Relaxed structures from a DFT study of these cases:
- atomic S on the Si-terminated CoSi2(111) surface; 2.0 S atoms/nm²
- subsurface interstitial S under the Si-terminated CoSi2(111) surface; 2.0 S atoms/nm²
- inward diffusion of S at the Si-terminated CoSi2(111) surface; 2.0 S atoms/nm²
- outward diffusion of S at the Si-terminated CoSi2(111) surface; 2.0 S atoms/nm²
- the transition state for diffusion of S into the Si-terminated CoSi2(111) surface; 2.0 S atoms/nm²

They can include metastable forms, forms that only their symmetry keeps from distorting, and reference structures, such as a clean host or a free molecule. Many lattices were held, and may come from another functional. Learned potentials proposed many of the starting structures, and made any amorphous part.

A slab (16 Co, 1 S and 32 Si atoms), relaxed in rev-vdW-DF2 with the first 12 atoms held:
49
Lattice="7.5604 0 0 -3.7802 6.5475 0 0 0 24.3" pbc="T T F"
Si 0 2.183 5.5
Si 3.78 2.183 5.5
Si -1.89 5.456 5.5
Si 1.89 5.456 5.5
Co 1.89 1.091 6.272
Co 5.67 1.091 6.272
Co 0 4.365 6.272
Co 3.78 4.365 6.272
Si 0 0 7.043
Si 3.78 0 7.043
Si -1.89 3.274 7.043
Si 1.89 3.274 7.043
Si 1.887 1.093 8.564
Si 5.668 1.092 8.563
Si -0.002 4.366 8.563
Si 3.777 4.367 8.566
Co 0 0 9.365
Co 3.776 0.003 9.363
Co 1.89 3.274 9.365
Co 5.665 3.276 9.363
Si -0.001 2.183 10.121
Si 3.779 2.181 10.128
Si -1.89 5.458 10.128
Si 1.887 5.458 10.112
Si 0.002 0 11.677
Si 3.774 0.003 11.673
Si 1.891 3.272 11.677
Si 5.668 3.275 11.677
Co -0.003 2.184 12.427
Co 3.783 2.183 12.447
Co -1.889 5.453 12.447
Co 1.884 5.46 12.421
Si 1.882 1.096 13.235
Si 5.673 1.092 13.223
Si 0 4.362 13.224
Si 3.785 4.362 13.223
Si -0.005 2.185 14.744
Si 1.896 5.452 14.711
Si 3.768 2.158 14.758
Si -1.875 5.477 14.758
Co 1.841 1.119 15.548
Co 5.659 1.078 15.542
Co 0.006 4.38 15.542
Co 3.791 4.358 15.53
Si -1.887 3.271 16.194
Si 1.898 3.327 16.214
Si 3.737 6.513 16.213
Si 0.033 6.528 16.35
S 2.41 0.79 17.749

A slab (16 Co, 1 S and 32 Si atoms), relaxed in rev-vdW-DF2 with the first 12 atoms held:
49
Lattice="7.5604 0 0 -3.7802 6.5475 0 0 0 24.3" pbc="T T F"
Si 0 2.183 5.5
Si 3.78 2.183 5.5
Si -1.89 5.456 5.5
Si 1.89 5.456 5.5
Co 1.89 1.091 6.272
Co 5.67 1.091 6.272
Co 0 4.365 6.272
Co 3.78 4.365 6.272
Si 0 0 7.043
Si 3.78 0 7.043
Si -1.89 3.274 7.043
Si 1.89 3.274 7.043
Si 1.893 1.094 8.564
Si 5.667 1.094 8.564
Si 0 4.372 8.565
Si 3.78 4.368 8.564
Co 0 0.006 9.358
Co 3.78 0.001 9.374
Co -1.889 3.278 9.361
Co 1.889 3.278 9.361
Si 0 2.186 10.115
Si 3.78 2.185 10.113
Si -1.892 5.457 10.128
Si 1.892 5.457 10.128
Si 0 0.005 11.671
Si -1.889 3.28 11.672
Si 1.89 3.28 11.671
Si 0 6.544 11.69
Co 0.001 2.184 12.428
Co 3.781 2.199 12.424
Co -1.913 5.452 12.443
Co 1.913 5.453 12.443
Si 1.888 1.088 13.209
Si 5.673 1.088 13.209
Si 0 4.379 13.207
Si 3.78 4.359 13.282
Si 0 2.215 14.731
Si 3.78 2.183 14.713
Si -1.916 5.43 14.768
Si 1.916 5.43 14.768
Co 1.876 1.096 15.508
Co 5.685 1.096 15.508
Co 0 4.433 15.486
Co 3.78 4.312 15.658
Si 3.781 0.075 16.12
Si 0 0.008 16.207
Si -1.816 3.218 16.363
Si 1.816 3.218 16.365
S 0.002 3.806 17.686

A slab (16 Co, 1 S and 32 Si atoms), relaxed in rev-vdW-DF2 with the first 12 atoms held:
49
Lattice="7.5604 0 0 -3.7802 6.5475 0 0 0 24.3" pbc="T T F"
Si 0 2.183 5.5
Si 3.78 2.183 5.5
Si -1.89 5.456 5.5
Si 1.89 5.456 5.5
Co 1.89 1.091 6.272
Co 5.67 1.091 6.272
Co 0 4.365 6.272
Co 3.78 4.365 6.272
Si 0 0 7.043
Si 3.78 0 7.043
Si -1.89 3.274 7.043
Si 1.89 3.274 7.043
Si 1.912 1.074 8.559
Si 5.671 1.095 8.558
Si 3.777 4.346 8.552
Si -0.004 4.355 8.56
Co 3.782 6.533 9.333
Co 1.895 3.256 9.377
Co 5.648 3.275 9.395
Co 0.029 6.527 9.384
Si -0.024 2.24 10.155
Si 3.78 2.156 10.209
Si -1.869 5.448 10.17
Si 1.898 5.417 10.204
Si -0.051 0.153 11.487
Si 1.851 3.2 11.667
Si 5.636 3.242 11.737
Si 0.088 6.477 11.699
Co 3.769 2.07 12.525
Co -0.021 2.156 12.532
Co -1.73 5.462 12.501
Co 1.881 5.381 12.608
Si 1.92 1.087 13.421
Si 5.621 1.067 13.401
Si -0.017 4.29 13.407
S 3.945 5.692 13.389
Si 3.232 3.765 13.704
Si -0.017 1.975 14.888
Si 3.798 1.874 15.065
Si -1.875 5.238 15.138
Si 1.741 5.251 15.093
Co 5.676 0.87 15.739
Co 1.875 0.883 15.76
Co -0.071 4.105 15.764
Co 3.677 4.083 15.878
Si 1.791 3.022 16.516
Si 5.605 3.031 16.491
Si -0.028 6.334 16.526
Si 3.759 6.323 16.458

A slab (16 Co, 1 S and 32 Si atoms), relaxed in rev-vdW-DF2 with the first 12 atoms held:
49
Lattice="7.5604 0 0 -3.7802 6.5475 0 0 0 24.3" pbc="T T F"
Si 0 2.183 5.5
Si 3.78 2.183 5.5
Si -1.89 5.456 5.5
Si 1.89 5.456 5.5
Co 1.89 1.091 6.272
Co 5.67 1.091 6.272
Co 0 4.365 6.272
Co 3.78 4.365 6.272
Si 0 0 7.043
Si 3.78 0 7.043
Si -1.89 3.274 7.043
Si 1.89 3.274 7.043
Si 1.89 1.114 8.549
Si 5.67 1.081 8.548
Si -0.022 4.365 8.562
Si 3.803 4.365 8.562
Co 1.89 3.301 9.323
Co 0.014 0.023 9.38
Co 3.766 0.023 9.38
Co 5.67 3.222 9.428
Si -1.89 5.438 10.116
Si 1.89 5.502 10.14
Si 0.03 2.182 10.22
Si 3.75 2.182 10.22
Si 1.89 3.426 11.524
Si 5.671 3.091 11.743
Si 0.01 6.532 11.676
Si 3.771 6.532 11.676
Co -1.89 5.241 12.39
Co 1.89 5.521 12.513
Co 0.099 2.185 12.628
Co 3.681 2.185 12.628
Si 1.89 0.653 13.145
Si 5.671 1.091 13.415
Si -0.016 4.427 13.357
Si 3.797 4.427 13.357
S 1.89 2.645 13.886
Si -1.89 5.448 14.892
Si 1.89 5.447 14.873
Si -0.203 2.215 15.091
Si 3.984 2.215 15.091
Co 1.89 1.183 15.514
Co -0.044 4.403 15.716
Co 3.824 4.403 15.716
Co 5.671 1.012 15.816
Si 0.075 0.016 16.371
Si 3.705 0.016 16.371
Si -1.89 3.328 16.545
Si 1.89 3.376 16.458

A slab (16 Co, 1 S and 32 Si atoms), relaxed in rev-vdW-DF2 with the first 12 atoms held:
49
Lattice="7.5604 0 0 -3.7802 6.5475 0 0 0 24.3" pbc="T T F"
Si 0 2.183 5.5
Si 3.78 2.183 5.5
Si -1.89 5.456 5.5
Si 1.89 5.456 5.5
Co 1.89 1.091 6.272
Co 5.67 1.091 6.272
Co 0 4.365 6.272
Co 3.78 4.365 6.272
Si 0 0 7.043
Si 3.78 0 7.043
Si -1.89 3.274 7.043
Si 1.89 3.274 7.043
Si 1.889 1.092 8.558
Si 5.672 1.092 8.558
Si 0 4.363 8.558
Si 3.78 4.365 8.561
Co 0 0.003 9.372
Co 3.78 0 9.355
Co -1.887 3.272 9.372
Co 1.888 3.272 9.371
Si 3.78 2.182 10.145
Si -1.89 5.456 10.145
Si 1.89 5.456 10.145
Si 0 2.182 10.164
Si 3.78 0 11.647
Si 1.893 3.275 11.674
Si 5.668 3.275 11.675
Si 3.78 6.545 11.675
Co 0.001 2.183 12.485
Co 3.78 2.189 12.467
Co -1.897 5.452 12.467
Co 1.896 5.453 12.467
Si 1.942 1.061 13.177
Si 5.62 1.062 13.178
Si 0 4.424 13.177
Si 3.78 4.364 13.251
S 0.004 2.185 14.657
Si 3.782 2.19 14.766
Si -1.897 5.452 14.766
Si 1.898 5.454 14.766
Co 1.823 1.131 15.553
Co 5.744 1.134 15.555
Co 0.001 4.287 15.553
Co 3.779 4.364 15.604
Si 3.783 0.001 16.106
Si 1.972 3.321 16.283
Si 5.587 3.324 16.283
Si 3.782 6.45 16.283
Si -0.007 2.178 17.508

A slab (16 Co, 1 S and 32 Si atoms), relaxed in rev-vdW-DF2 with the first 12 atoms held:
49
Lattice="7.5604 0 0 -3.7802 6.5475 0 0 0 24.3" pbc="T T F"
Si 0 2.183 5.5
Si 3.78 2.183 5.5
Si -1.89 5.456 5.5
Si 1.89 5.456 5.5
Co 1.89 1.091 6.272
Co 5.67 1.091 6.272
Co 0 4.365 6.272
Co 3.78 4.365 6.272
Si 0 0 7.043
Si 3.78 0 7.043
Si -1.89 3.274 7.043
Si 1.89 3.274 7.043
Si 1.798 1.041 8.494
Si 5.786 1.025 8.567
Si 0.008 4.372 8.563
Si 3.782 4.499 8.566
Si 3.875 2.24 9.34
Co -1.839 3.299 9.412
Co 1.84 3.289 9.412
Co -0.017 6.498 9.416
Co 0.013 0.006 9.496
Si -0.054 2.19 10.335
Si -1.912 5.394 10.335
Si 1.884 5.45 10.312
S 2.827 1.606 11.018
Si 5.565 3.204 11.801
Si -3.776 6.542 11.821
Si 1.686 3.372 11.997
Si -0.006 6.299 12.003
Co -0.1 2.145 12.698
Co -1.965 5.375 12.699
Co 1.925 5.464 12.704
Co 3.698 2.126 12.862
Si 1.752 1.002 13.644
Si 5.605 1.068 13.598
Si -0.107 4.291 13.586
Si 3.736 4.303 13.601
Si -0.093 2.121 15.07
Si 3.697 2.124 15.129
Si -1.981 5.391 15.07
Si 1.834 5.412 15.059
Co -0.066 4.316 15.844
Co 1.787 1.021 15.914
Co 5.595 1.034 15.908
Co 3.703 4.311 15.912
Si 1.804 3.219 16.584
Si 5.607 3.225 16.59
Si -0.081 6.484 16.584
Si 3.689 6.484 16.62

A slab (16 Co, 1 S and 32 Si atoms), relaxed in rev-vdW-DF2 with the first 12 atoms held:
49
Lattice="7.5604 0 0 -3.7802 6.5475 0 0 0 24.3" pbc="T T F"
Si 0 2.183 5.5
Si 3.78 2.183 5.5
Si -1.89 5.456 5.5
Si 1.89 5.456 5.5
Co 1.89 1.091 6.272
Co 5.67 1.091 6.272
Co 0 4.365 6.272
Co 3.78 4.365 6.272
Si 0 0 7.043
Si 3.78 0 7.043
Si -1.89 3.274 7.043
Si 1.89 3.274 7.043
Si 1.891 1.09 8.546
Si 5.667 1.087 8.553
Si 0.001 4.371 8.554
Si 3.796 4.355 8.57
Co 3.764 0.009 9.376
Co -1.881 3.268 9.39
Co 1.9 3.27 9.373
Co -3.772 6.539 9.373
Si 0.006 2.178 10.102
Si 1.851 5.478 10.091
Si 3.797 2.159 10.175
Si -1.861 5.452 10.176
Si 0.05 0.155 11.616
Si 1.778 3.15 11.616
Si 3.758 0.013 11.719
Si -1.688 3.157 11.668
S 3.596 4.467 12.213
Co 1.804 5.505 12.481
Co 0.106 2.119 12.603
Co 3.87 2.152 12.559
Co -1.815 5.391 12.561
Si 1.988 1.033 13.423
Si 5.75 1.032 13.386
Si 0.092 4.322 13.387
Si 4.614 3.885 13.923
Si 0.116 2.115 14.919
Si 2.054 5.362 14.907
Si 3.853 1.98 15.056
Si -1.678 5.494 15.057
Co 5.806 0.992 15.698
Co 0.154 4.297 15.699
Co 1.978 1.041 15.784
Co 3.943 4.272 15.903
Si -1.685 3.155 16.482
Si 2.01 3.218 16.457
Si 0.182 6.442 16.492
Si -3.672 6.472 16.457

A slab (16 Co, 1 S and 32 Si atoms), relaxed in rev-vdW-DF2 with the first 12 atoms held:
49
Lattice="7.5604 0 0 -3.7802 6.5475 0 0 0 24.3" pbc="T T F"
Si 0 2.183 5.5
Si 3.78 2.183 5.5
Si -1.89 5.456 5.5
Si 1.89 5.456 5.5
Co 1.89 1.091 6.272
Co 5.67 1.091 6.272
Co 0 4.365 6.272
Co 3.78 4.365 6.272
Si 0 0 7.043
Si 3.78 0 7.043
Si -1.89 3.274 7.043
Si 1.89 3.274 7.043
Si 5.722 1.121 8.504
Si 3.781 4.365 8.511
Si 1.893 1.035 8.563
Si -0.047 4.395 8.563
Co 1.772 3.205 9.356
Co 5.648 3.307 9.401
Co 3.798 6.512 9.401
Co 3.848 0.039 9.478
Si 3.668 2.365 10.078
Si 1.993 5.268 10.078
Si -1.921 5.439 10.224
Si -0.07 2.142 10.27
S 5.03 0.722 11.209
Si 1.812 3.229 11.741
Si 5.645 3.281 11.752
Si 3.774 6.522 11.752
Si -0.438 6.295 11.994
Co 3.759 2.058 12.52
Co 1.771 5.5 12.519
Co -0.029 2.166 12.632
Co -2.138 5.313 12.712
Si 3.565 4.241 13.402
Si 1.791 1.056 13.472
Si -0.081 4.297 13.471
Si 5.708 1.113 13.652
Si 3.716 2.108 14.94
Si 1.793 5.438 14.94
Si -0.046 2.156 15.016
Si -1.995 5.396 14.996
Co 3.66 4.296 15.684
Co 1.832 1.038 15.752
Co -0.075 4.341 15.752
Co 5.612 1.058 15.875
Si 1.805 3.225 16.453
Si 5.577 3.259 16.466
Si -0.079 6.502 16.489
Si 3.72 6.474 16.466

A slab (16 Co, 1 S and 32 Si atoms), relaxed in rev-vdW-DF2 with the first 12 atoms held:
49
Lattice="7.5604 0 0 -3.7802 6.5475 0 0 0 24.3" pbc="T T F"
Si 0 2.183 5.5
Si 3.78 2.183 5.5
Si -1.89 5.456 5.5
Si 1.89 5.456 5.5
Co 1.89 1.091 6.272
Co 5.67 1.091 6.272
Co 0 4.365 6.272
Co 3.78 4.365 6.272
Si 0 0 7.043
Si 3.78 0 7.043
Si -1.89 3.274 7.043
Si 1.89 3.274 7.043
Si 1.9 1.1 8.565
Si 5.675 1.083 8.553
Si 0 4.368 8.554
Si 3.773 4.373 8.555
Co 5.662 3.267 9.346
Co 0.005 0.005 9.372
Co 1.887 3.3 9.389
Co 0.021 6.537 9.378
Si 3.771 2.174 10.144
Si -1.881 5.457 10.135
Si 0.001 2.191 10.152
Si 1.905 5.47 10.227
Si 5.656 3.268 11.627
Si 0.033 0.037 11.655
Si 1.854 3.316 11.701
Si 0.018 6.509 11.688
Co -1.877 5.42 12.438
Co 3.71 2.147 12.457
Co -0.034 2.227 12.478
Co 1.945 5.502 12.596
Si 1.823 1.068 13.235
Si 5.611 1.225 13.19
Si 3.843 4.263 13.167
Si 0.058 4.384 13.385
S 2.682 5.925 14.604
Si -1.902 5.392 14.659
Si -0.071 2.208 14.786
Si 3.698 2.159 14.777
Co 1.806 1.035 15.551
Co 5.564 1.095 15.603
Co 3.756 4.296 15.588
Co -0.109 4.347 15.786
Si 3.658 0.02 16.193
Si 1.814 3.166 16.157
Si 5.583 3.201 16.291
Si 1.959 5.493 16.831
Si -2.272 5.599 17.077

A slab (16 Co, 1 S and 32 Si atoms), relaxed in rev-vdW-DF2 with the first 12 atoms held:
49
Lattice="7.5604 0 0 -3.7802 6.5475 0 0 0 24.3" pbc="T T F"
Si 0 2.183 5.5
Si 3.78 2.183 5.5
Si -1.89 5.456 5.5
Si 1.89 5.456 5.5
Co 1.89 1.091 6.272
Co 5.67 1.091 6.272
Co 0 4.365 6.272
Co 3.78 4.365 6.272
Si 0 0 7.043
Si 3.78 0 7.043
Si -1.89 3.274 7.043
Si 1.89 3.274 7.043
Si 1.89 1.093 8.56
Si 5.668 1.091 8.552
Si 0.005 4.373 8.557
Si 3.776 4.365 8.552
Co 3.793 0.001 9.387
Co 1.893 3.289 9.384
Co 5.669 3.275 9.355
Co 3.765 6.538 9.361
Si 0.002 2.178 10.105
Si -1.894 5.461 10.108
Si 3.782 2.187 10.158
Si 1.892 5.459 10.2
Si 3.795 0.015 11.694
Si -1.888 3.284 11.663
Si 1.902 3.288 11.695
Si 3.764 6.533 11.663
Co -0.014 2.174 12.396
Co -1.9 5.455 12.403
Co 3.813 2.217 12.483
Co 1.891 5.454 12.541
Si 1.895 1.106 13.116
Si 5.68 1.074 13.212
Si 0.01 4.358 13.208
Si 3.776 4.393 13.297
Si -1.828 5.463 14.635
Si -0.013 2.206 14.653
Si 3.87 2.214 14.761
Co 1.912 1.155 15.394
Co 5.742 0.919 15.542
Co -0.015 4.34 15.55
Co 3.926 4.506 15.694
Si 1.952 3.309 15.914
Si 3.715 0.021 16.088
Si 5.726 3.067 16.21
S 0.127 0.133 16.329
Si 1.823 5.377 17.15
Si -1.572 5.052 17.464

A slab (16 Co, 1 S and 32 Si atoms), relaxed in rev-vdW-DF2 with the first 12 atoms held:
49
Lattice="7.5604 0 0 -3.7802 6.5475 0 0 0 24.3" pbc="T T F"
Si 0 2.183 5.5
Si 3.78 2.183 5.5
Si -1.89 5.456 5.5
Si 1.89 5.456 5.5
Co 1.89 1.091 6.272
Co 5.67 1.091 6.272
Co 0 4.365 6.272
Co 3.78 4.365 6.272
Si 0 0 7.043
Si 3.78 0 7.043
Si -1.89 3.274 7.043
Si 1.89 3.274 7.043
Si 5.667 1.089 8.55
Si 1.888 1.103 8.553
Si 0.009 4.357 8.553
Si 3.796 4.374 8.566
Co -0.005 0.036 9.387
Co -1.861 3.251 9.387
Co 1.901 3.279 9.368
Co -0.004 6.545 9.352
Si -1.903 5.449 10.118
Si 0.024 2.196 10.24
Si 3.79 2.185 10.165
Si 1.897 5.463 10.164
Si 1.947 3.306 11.633
Si -0.005 6.544 11.616
Si 7.515 0.037 11.696
Si 5.68 3.215 11.696
Co -2 5.392 12.409
Co 3.804 2.142 12.51
Co 1.868 5.496 12.509
Co 0.067 2.22 12.643
Si 1.985 0.91 13.141
Si -0.109 4.537 13.14
Si 5.647 1.076 13.319
Si 3.718 4.329 13.317
S 1.315 2.941 14.353
Si -1.945 5.424 14.782
Si 3.822 2.171 14.872
Si 1.902 5.497 14.872
Si -0.413 1.943 15.078
Co 1.801 1.13 15.524
Co -0.01 4.268 15.524
Co 3.804 4.378 15.686
Co 5.465 0.972 15.893
Si -0.202 6.43 16.296
Si 5.616 3.284 16.423
Si 3.763 6.493 16.423
Si 2.008 3.34 16.653

A slab (16 Co, 1 S and 32 Si atoms), relaxed in rev-vdW-DF2 with the first 12 atoms held:
49
Lattice="7.5604 0 0 -3.7802 6.5475 0 0 0 24.3" pbc="T T F"
Si 0 2.183 5.5
Si 3.78 2.183 5.5
Si -1.89 5.456 5.5
Si 1.89 5.456 5.5
Co 1.89 1.091 6.272
Co 5.67 1.091 6.272
Co 0 4.365 6.272
Co 3.78 4.365 6.272
Si 0 0 7.043
Si 3.78 0 7.043
Si -1.89 3.274 7.043
Si 1.89 3.274 7.043
Si 1.887 1.091 8.561
Si 5.674 1.094 8.564
Si -0.002 4.362 8.561
Si 3.783 4.367 8.562
Co 0.004 0.001 9.375
Co -1.887 3.276 9.375
Co 1.889 3.273 9.354
Co -0.003 6.546 9.355
Si 0.006 2.186 10.142
Si 3.774 2.185 10.113
Si 1.889 5.45 10.112
Si -1.89 5.456 10.164
Si -1.887 3.284 11.685
Si 1.884 3.27 11.664
Si -3.77 6.545 11.685
Si -0.02 6.536 11.666
Co 3.775 2.158 12.414
Co 1.866 5.463 12.414
Co 0.006 2.186 12.463
Co -1.876 5.464 12.5
Si 5.671 1.092 13.212
Si 3.766 4.357 13.161
Si 1.89 1.092 13.282
Si 0.001 4.364 13.282
Si 3.808 2.148 14.696
Si -0.035 2.162 14.739
Si 1.873 5.498 14.696
Si -1.916 5.441 14.818
Co 3.677 4.305 15.43
Co 1.876 1.138 15.641
Co 5.67 1.091 15.555
Co 0.033 4.329 15.641
Si 3.79 0.006 16.22
Si 5.611 3.275 16.289
Si 3.752 6.495 16.288
S 1.961 3.315 16.597
Si 3.78 4.367 17.769

A slab (16 Co, 1 S and 32 Si atoms), relaxed in rev-vdW-DF2 with the first 12 atoms held:
49
Lattice="7.5604 0 0 -3.7802 6.5475 0 0 0 24.3" pbc="T T F"
Si 0 2.183 5.5
Si 3.78 2.183 5.5
Si -1.89 5.456 5.5
Si 1.89 5.456 5.5
Co 1.89 1.091 6.272
Co 5.67 1.091 6.272
Co 0 4.365 6.272
Co 3.78 4.365 6.272
Si 0 0 7.043
Si 3.78 0 7.043
Si -1.89 3.274 7.043
Si 1.89 3.274 7.043
Si 1.967 1.055 8.532
Si 5.577 1.056 8.528
Si 3.773 4.326 8.562
Si 0.033 4.468 8.566
Co 3.778 6.485 9.321
Co -1.892 3.342 9.423
Co 3.809 0.041 9.466
Si -0.089 2.188 9.461
Co 1.946 3.247 9.488
Si -1.804 5.479 10.237
Si 1.922 5.473 10.218
Si 3.901 2.246 10.321
S 0.883 2.011 11.314
Si -3.551 6.392 11.656
Si 3.93 0.161 11.764
Si -1.718 3.401 11.832
Si 2.327 3.588 11.965
Co -1.705 5.614 12.637
Co 2.136 5.733 12.584
Co 4.014 2.279 12.703
Co 0.19 2.639 13.166
Si 0.247 4.812 13.401
Si 4.066 4.482 13.533
Si 5.939 1.249 13.611
Si 2.132 1.177 13.686
Si -1.646 5.473 15.02
Si 2.167 5.505 14.984
Si 4.047 2.141 15.066
Si 0.267 2.038 15.322
Co 0.27 4.284 15.571
Co 4.03 4.361 15.789
Co 2.189 1.017 15.992
Co 5.904 1.028 15.961
Si -1.645 3.281 16.469
Si 2.163 3.275 16.483
Si 0.271 6.39 16.53
Si -3.523 6.475 16.659

A slab (16 Co, 1 S and 32 Si atoms), relaxed in rev-vdW-DF2 with the first 12 atoms held:
49
Lattice="7.5604 0 0 -3.7802 6.5475 0 0 0 24.3" pbc="T T F"
Si 0 2.183 5.5
Si 3.78 2.183 5.5
Si -1.89 5.456 5.5
Si 1.89 5.456 5.5
Co 1.89 1.091 6.272
Co 5.67 1.091 6.272
Co 0 4.365 6.272
Co 3.78 4.365 6.272
Si 0 0 7.043
Si 3.78 0 7.043
Si -1.89 3.274 7.043
Si 1.89 3.274 7.043
Si 1.905 1.083 8.525
Si 5.652 1.073 8.541
Si 0.007 4.39 8.541
Si 3.782 4.364 8.552
Co 0.007 0.001 9.412
Co 3.766 0.008 9.423
Co -1.874 3.265 9.417
Co 1.892 3.267 9.412
Si 0.005 2.18 9.923
Si 3.772 2.167 10.194
Si -1.881 5.471 10.194
Si 1.866 5.47 10.171
Si 5.46 3.395 11.601
Si 3.734 0.026 11.698
Si 2.046 3.361 11.664
Si 3.782 6.369 11.664
S 0.299 2.01 12.587
Co 1.898 5.451 12.551
Co 3.792 2.232 12.67
Co -1.928 5.421 12.671
Si 5.399 0.874 13.479
Si 3.714 4.403 13.534
Si 0.052 4.708 13.479
Si 2.078 0.983 13.591
Co -1.293 2.929 13.681
Si 3.67 2.285 15.048
Si -2.034 5.501 15.048
Si 1.834 5.489 15.037
Si -0.037 2.204 15.5
Co 5.567 1.167 15.701
Co -0.118 4.416 15.701
Co 1.837 1.122 15.849
Co 3.648 4.442 15.871
Si 3.731 0.028 16.446
Si 7.473 0.017 16.539
Si 1.832 3.341 16.539
Si 5.529 3.356 16.489
